Tetragonal PbCrO4 from first principles

PbCrO4 was modelled from BaCrO4 (I41/a; itself a constructed crystal) by replacing Ba by Pb.

HSE06: hybrid DFT (VASP), gave the structure
r2SCAN: meta-GGA DFT (VASP), relaxed for itself
PBEsol+U: plane-wave DFT (VASP; U = 3 eV on Cr d), at the HSE06 geometry
PET-MAD-S 1.6: machine-learned potential, relaxed for itself

Computing times, on virtual CPUs of a shared AMD EPYC server
Method | k-points | One run
HSE06 (VASP) | 3×3×3 | 11 min on 16 CPUs
r2SCAN (VASP) | 5×5×5 | 4 min on 2 CPUs
PBEsol+U (VASP) | 5×5×5 | 3.6 min on 1 CPU
OFR2 (VASP) | 5×5×5 | 2.5 min on 2 CPUs
mBJ (VASP) | 5×5×5 | 16 min on 1 CPU
DD-RSH-CAM (VASP) | 3×3×3 | 8.4 min on 16 CPUs
PET-MAD-S 1.6 | n/a | under 1 s on 1 CPU
One run is the wall time to compute the 12-atom cell from scratch, at fixed geometry with those k-points, plus any analysis of its bands, orbitals and charges, which differs between methods. One run of DD-RSH-CAM (VASP) leaves out the run for its permittivity. Semilocal runs correct the energies, forces and stresses of HSE06 (VASP) for a coarse k-mesh, and a single run's time leaves them out.

The properties listed below are for a state with no moment on Cr. Spin-orbit coupling is left out of the properties listed below, though the crystal holds Pb. The HSE06 k-mesh is coarse, which can put its gap about 0.05 eV off.

The crystal is tetragonal (I41/a). Its primitive cell in POSCAR format:
PbCrO4
1.0
5.2188 0 0
0 0 -5.2188
2.6094 6.2411 2.6094
O Cr Pb
8 2 2
Direct
0.5593 0.0676 0.354
0.1907 0.6824 0.146
0.4636 0.1907 0.854
0.2864 0.5593 0.646
0.0867 0.2864 0.354
0.6633 0.4636 0.146
0.6824 0.6633 0.854
0.0676 0.0867 0.646
0.25 0.25 0.5
0.5 0.5 0
0.75 0.75 0.5
0 0 0

Cr has 4 O at 1.64 Å; Pb has 8 O at 2.62 to 2.66 Å.

Band gap (eV): HSE06 gives 2.89, r2SCAN gives 1.67, PBEsol+U gives 1.98
Formation energy (eV/atom): HSE06 gives −1.424, r2SCAN gives −1.705
Volume per atom (Å³): HSE06 gives 14.16, r2SCAN gives 14.02, PET-MAD-S 1.6 gives 13.97
Harmonic-mean electron mass (m_e): r2SCAN gives 1.128
Harmonic-mean hole mass (m_e): r2SCAN gives 0.99

In HSE06 the gap is indirect. mBJ in the program VASP disagrees on the harmonic-mean electron mass, giving 1.564 m_e.

At 0 K, PET-MAD-S 1.6 finds almost no stiffness against one strain.